Relaxed structures: Pmc21 InGaN2(010) [wurtzite (10-10)] on P63mc ZnO(10-10)

1 cell of InGaN2(010) on 1 of ZnO(10-10), with [100] along [1-210]; the film is strained by −3.3% and −4.5% in the plane and +3.3% along its normal. The learned potential PET-MAD placed the film on the substrate, for up to three pairs of terminations. DFT then relaxed up to 6 Å on each side of the interface, with the rest of the substrate held and the rest of the film rigid, and the same atoms of each slab alone.

The strained slab of Pmc21 InGaN2(010) [wurtzite (10-10)] alone (8 Ga, 8 In and 16 N atoms), relaxed in r2SCAN+rVV10:
32
Lattice="3.232 0 0 0 5.2019 0 0 0 35.84" pbc="T T F"
N 1.625 3.071 6.898
In 1.625 5.124 7.023
Ga 0.009 2.648 7.839
N 0.009 0.75 8.053
N 0.009 3.332 9.685
Ga 0.009 0.024 9.853
N 1.625 0.531 10.806
In 1.625 2.671 10.85
In 1.625 0.062 12.901
N 1.624 3.125 12.962
Ga 0.008 2.644 13.946
N 0.009 0.74 14.069
N 0.008 3.339 15.731
Ga 0.009 0.042 15.855
N 1.625 0.523 16.841
In 1.624 2.663 16.901
In 1.625 0.062 18.942
N 1.624 3.125 19.003
Ga 0.008 2.644 19.987
N 0.009 0.74 20.11
N 0.008 3.339 21.772
Ga 0.009 0.042 21.896
N 1.625 0.523 22.882
In 1.624 2.663 22.942
In 1.63 0.072 24.989
N 1.627 3.135 25.03
Ga 0.011 2.627 25.973
N 0.014 0.735 26.155
N 0.012 3.354 27.776
Ga 0.015 0.047 28
In 1.627 2.507 28.782
N 1.63 0.468 28.96

The interface (8 Ga, 8 In, 16 N, 16 O and 16 Zn atoms), relaxed in r2SCAN+rVV10:
64
Lattice="3.232 0 0 0 5.2019 0 0 0 60.48" pbc="T T F"
O 1.613 3.217 7.867
Zn 1.609 5.027 8.19
Zn 3.229 2.608 8.668
O 3.225 0.644 8.795
O 3.231 3.235 10.625
Zn 3.231 5.194 10.698
Zn 1.615 2.624 11.542
O 1.615 0.644 11.574
Zn 1.616 0.002 13.428
O 1.616 3.228 13.428
O 0 0.627 14.361
Zn 0 2.603 14.361
Zn 0 0.002 16.227
O 0 3.228 16.227
O 1.616 0.627 17.16
Zn 1.616 2.603 17.16
Zn 1.616 0.002 19.026
O 1.616 3.228 19.026
O 0 0.627 19.959
Zn 0 2.603 19.959
Zn 0 0.002 21.825
O 0 3.228 21.825
O 1.616 0.627 22.758
Zn 1.616 2.603 22.758
Zn 1.615 0.009 24.629
O 1.615 3.24 24.604
Zn 3.231 2.611 25.526
O 3.231 0.634 25.575
Zn 3.23 0.012 27.438
O 3.23 3.249 27.359
O 1.614 0.659 28.42
Zn 1.614 2.679 28.352
N 1.614 3.384 30.149
Ga 1.614 0.057 30.249
N 3.23 0.596 31.175
In 3.23 2.728 31.285
In 3.229 0.124 33.296
N 3.229 3.192 33.383
Ga 1.613 2.703 34.352
N 1.613 0.798 34.465
N 1.612 3.401 36.129
Ga 1.614 0.104 36.253
N 3.23 0.585 37.238
In 3.228 2.724 37.299
In 3.23 0.123 39.34
N 3.229 3.186 39.401
Ga 1.613 2.706 40.384
N 1.614 0.801 40.508
N 1.612 3.401 42.17
Ga 1.614 0.104 42.294
N 3.23 0.585 43.279
In 3.228 2.724 43.34
In 3.23 0.123 45.381
N 3.229 3.186 45.441
Ga 1.613 2.706 46.425
N 1.614 0.801 46.549
N 1.612 3.414 48.204
Ga 1.615 0.117 48.346
N 3.23 0.58 49.332
In 3.228 2.711 49.332
In 0.001 0.136 51.499
N 3.232 3.225 51.472
Ga 1.615 2.522 52.176
N 1.617 0.773 52.623

The strained slab of Pmc21 InGaN2(010) [wurtzite (10-10)] alone (8 Ga, 8 In and 16 N atoms), relaxed in r2SCAN+rVV10:
32
Lattice="3.232 0 0 0 5.2019 0 0 0 35.84" pbc="T T F"
N 1.614 3.372 6.624
Ga 1.613 5.12 7.073
N 3.229 0.621 7.79
In 3.23 2.733 7.752
In 3.229 0.109 9.925
N 3.229 3.183 9.93
Ga 1.613 2.716 10.912
N 1.613 0.811 11.057
N 1.613 3.403 12.71
Ga 1.614 0.106 12.834
N 3.23 0.587 13.819
In 3.229 2.726 13.88
In 3.23 0.126 15.921
N 3.229 3.188 15.982
Ga 1.613 2.708 16.965
N 1.614 0.803 17.089
N 1.613 3.403 18.751
Ga 1.614 0.106 18.875
N 3.23 0.587 19.86
In 3.229 2.726 19.921
In 3.23 0.126 21.962
N 3.229 3.188 22.023
Ga 1.613 2.708 23.006
N 1.614 0.803 23.13
N 1.613 3.417 24.785
Ga 1.615 0.119 24.927
N 3.231 0.582 25.913
In 3.229 2.713 25.914
In 0.002 0.138 28.08
N 0 3.227 28.053
Ga 1.615 2.524 28.757
N 1.617 0.775 29.204
